Relaxed surfaces of Mg3Se2S (Cc)

Miller indices refer to the conventional cell with roughly a = 7.2 Å, b = 12.5 Å, c = 7.2 Å, beta = 109.4°. A slab's termination, or an adsorbate's site, needn't be the most stable one. Unless it was free, the lattice is the bulk crystal's, which may come from another functional.

A (010) slab (12 Mg, 4 S and 8 Se atoms), relaxed in r2SCAN with the first 8 atoms held:
24
Lattice="7.1599 0 0 -2.3806 6.7576 0 0 0 24.7522" pbc="T T F"
Mg 3.665 0.026 11.226
Se 3.624 2.588 11.335
Se -1.146 5.967 11.275
Mg -1.106 3.405 11.384
Mg 0.054 0.124 13.369
S 0.05 2.585 13.399
Mg 2.388 3.383 13.447
Se 2.437 5.959 13.368
Se 3.543 2.638 7.018
S -1.167 5.981 7.164
Mg 5.743 3.665 7.546
Mg 3.313 0.226 7.611
Mg -2.372 6.751 9.112
Mg 2.469 3.488 9.17
S 2.445 5.962 9.211
Se 0.071 2.561 9.257
S 3.637 2.581 15.418
Mg -1.163 3.359 15.44
Se -1.115 5.94 15.421
Mg 3.661 0.109 15.521
Mg 2.202 3.611 17.076
Mg 6.953 0.222 17.177
Se -0.027 2.651 17.615
Se 2.349 6.017 17.68

A (010) slab (12 Mg, 4 S and 8 Se atoms), relaxed in r2SCAN:
24
Lattice="7.1599 0 0 -2.3806 6.7576 0 0 0 24.812" pbc="T T F"
Se 0.014 2.614 7.08
S 2.457 5.946 7.17
Mg 6.939 0.187 7.58
Mg 2.22 3.636 7.617
Mg 1.335 6.747 9.153
Mg -1.036 3.353 9.286
Se -1.08 5.921 9.313
Se 3.686 2.54 9.361
Se 2.489 5.922 11.331
Mg 0.11 0.083 11.41
S 0.1 2.549 11.355
Mg 2.443 3.345 11.487
Mg -1.137 3.345 13.325
Mg 3.69 0.083 13.402
S 3.68 2.549 13.457
Se -1.091 5.922 13.481
Se 0.107 2.54 15.451
Mg 2.544 3.353 15.526
Se 2.5 5.921 15.499
Mg -2.245 6.747 15.659
Mg 3.359 0.187 17.232
Mg 5.8 3.636 17.195
S -1.123 5.946 17.642
Se 3.594 2.614 17.732

A (13-3) slab (30 Mg, 10 S and 20 Se atoms), relaxed in r2SCAN with the first 12 atoms held:
60
Lattice="12.4111 0 0 -4.1412 11.7053 0 0 0 22.7411" pbc="T T F"
Mg 0.488 6.533 11.295
Mg 0.479 0.628 11.367
Mg 8.885 0.644 11.382
Mg 4.7 0.783 11.368
S -1.508 5.091 11.386
Se 2.617 5.082 11.376
Se 6.743 5.054 11.354
Mg 8.877 6.489 11.377
Mg 4.694 6.593 11.446
Se -1.503 10.949 11.384
Se 2.608 10.926 11.369
S 6.74 10.91 11.362
Se -1.518 5.004 7.109
Se 2.635 4.984 7.077
Se -1.501 10.843 7.077
Se 2.588 10.843 7.075
S 6.735 4.992 7.219
S 6.757 10.859 7.254
Mg 0.514 0.312 7.602
Mg 8.864 0.293 7.617
Mg 4.738 6.181 7.626
Mg 8.754 6.157 7.608
Mg 0.566 6.256 7.63
Mg 4.684 0.429 7.651
Mg 2.679 3.606 9.227
Mg 6.694 3.598 9.195
Mg -1.449 9.464 9.226
Mg 2.533 9.454 9.217
Se 0.546 2.168 9.313
S 4.688 2.173 9.326
Se 8.828 2.168 9.309
Mg 10.894 3.705 9.305
S 0.539 7.997 9.31
Se 4.678 8.046 9.324
Se 8.835 8.02 9.311
Mg 6.762 9.545 9.282
Se 0.544 2.164 13.437
S 4.687 2.167 13.406
Se 8.831 2.178 13.444
Se 0.556 8 13.416
S 4.692 8.043 13.431
Se 8.812 8.024 13.438
Mg 6.696 9.495 13.432
Mg 2.68 3.599 13.519
Mg 6.687 3.602 13.52
Mg 10.9 3.709 13.467
Mg 2.667 9.458 13.525
Mg -1.508 9.517 13.554
Mg 4.656 0.38 15.041
Mg 0.584 0.304 15.142
Mg 0.526 6.142 15.12
Mg 8.848 6.16 15.141
Mg 4.694 6.295 15.107
Mg 8.831 0.358 15.189
S -1.521 5.027 15.491
S -1.493 10.927 15.513
Se 6.759 10.772 15.647
Se 2.653 4.982 15.666
Se 6.729 4.98 15.67
Se 2.582 10.844 15.667

A (101) slab (30 Mg, 10 S and 20 Se atoms), relaxed in r2SCAN with the first 12 atoms held:
60
Lattice="11.6913 0 0 0 12.4154 0 0 0 22.7264" pbc="T T F"
Mg 8.76 0.962 11.298
Mg 2.914 5.246 11.298
Mg 2.891 1.04 11.428
Se 4.383 3.134 11.364
Se 10.228 3.074 11.364
Mg 8.736 5.168 11.428
S 4.389 7.218 11.364
Se 10.236 7.249 11.36
Mg 2.973 9.232 11.366
Mg 8.818 9.391 11.366
Se 4.39 11.374 11.36
S 10.235 11.405 11.364
Se 4.479 3.079 7.063
Se 10.325 3.129 7.063
Se 4.466 7.242 7.099
Se 10.311 11.381 7.099
S 10.308 7.218 7.209
S 4.463 11.405 7.209
Mg 3.265 0.983 7.598
Mg 9.069 1.055 7.636
Mg 3.223 5.153 7.636
Mg 9.111 5.225 7.598
Mg 9.155 9.241 7.597
Mg 3.309 9.382 7.597
Mg 5.856 3.024 9.214
Mg 0.01 3.184 9.214
Mg 0.005 7.171 9.19
Mg 5.85 11.452 9.19
Se 1.424 1.045 9.321
S 7.31 1.025 9.299
S 1.464 5.183 9.299
Se 7.27 5.163 9.321
Mg 5.769 7.247 9.292
Se 1.445 9.296 9.297
Se 7.291 9.328 9.297
Mg 11.614 11.376 9.292
S 1.438 1.027 13.418
Se 7.295 1.041 13.413
Se 1.449 5.166 13.413
S 7.283 5.181 13.418
Mg 5.823 7.177 13.422
Se 1.441 9.321 13.431
Se 7.287 9.302 13.431
Mg 11.668 11.446 13.422
Mg 0.009 3.038 13.517
Mg 5.854 3.169 13.517
Mg 11.635 7.238 13.549
Mg 5.789 11.385 13.549
Mg 3.216 0.996 15.065
Mg 9.062 5.212 15.065
Mg 9.147 9.27 15.135
Mg 3.301 9.353 15.135
Mg 9.11 1.04 15.16
Mg 3.265 5.168 15.16
S 10.236 7.214 15.516
S 4.39 11.409 15.516
Se 4.533 7.25 15.63
Se 10.378 11.374 15.63
Se 4.475 3.063 15.664
Se 10.32 3.145 15.664

A (33-1) slab (30 Mg, 10 S and 20 Se atoms), relaxed in r2SCAN with the first 12 atoms held:
60
Lattice="7.1672 0 0 -0.0139 20.2592 0 0 0 22.7253" pbc="T T F"
Mg 4.422 0.008 11.344
S 4.475 2.479 11.345
Mg 6.798 3.296 11.349
Se 6.86 5.86 11.338
Mg 2.133 6.669 11.297
Mg 4.529 10.046 11.302
Se 2.095 9.235 11.358
Se 4.493 12.612 11.364
Mg 6.929 13.426 11.428
Se 6.905 15.989 11.368
Mg 2.147 16.891 11.417
S 2.117 19.362 11.37
Se 4.389 2.595 7.083
Se 6.82 5.953 7.07
Se 2.083 9.255 7.078
Se 1.975 19.404 7.07
S 4.474 12.61 7.216
S 6.807 15.985 7.194
Mg 4.206 0.163 7.549
Mg 6.634 3.531 7.57
Mg 1.903 6.842 7.639
Mg 6.541 13.676 7.624
Mg 1.745 16.985 7.578
Mg 4.265 10.295 7.662
Mg 5.647 6.743 9.2
Mg 0.865 10.001 9.192
Mg 3.328 13.412 9.184
Mg 5.717 16.805 9.189
Se 0.955 2.471 9.311
Mg 3.368 3.377 9.292
S 3.339 5.852 9.314
S 5.689 9.214 9.294
Se 0.911 12.567 9.291
Se 3.296 15.977 9.294
Se 5.683 19.373 9.294
Mg 0.967 20.157 9.293
Se 0.934 2.454 13.404
Mg 3.37 3.282 13.437
Se 3.327 5.848 13.419
Se 5.718 9.251 13.441
S 0.929 12.609 13.435
S 3.291 15.969 13.397
Se 5.678 19.345 13.388
Mg 0.96 20.142 13.442
Mg 5.744 6.689 13.536
Mg 0.955 10.141 13.522
Mg 3.242 13.493 13.486
Mg 5.629 16.771 13.505
Mg 6.66 3.592 15.139
Mg 1.784 6.967 15.081
Mg 4.134 10.279 15.114
Mg 6.612 13.584 15.077
Mg 1.858 16.956 15.075
Mg 4.258 0.15 15.166
S 6.882 5.915 15.52
S 2.034 9.281 15.507
Se 4.446 2.578 15.645
Se 4.359 12.694 15.642
Se 6.803 15.993 15.635
Se 2.035 19.372 15.625
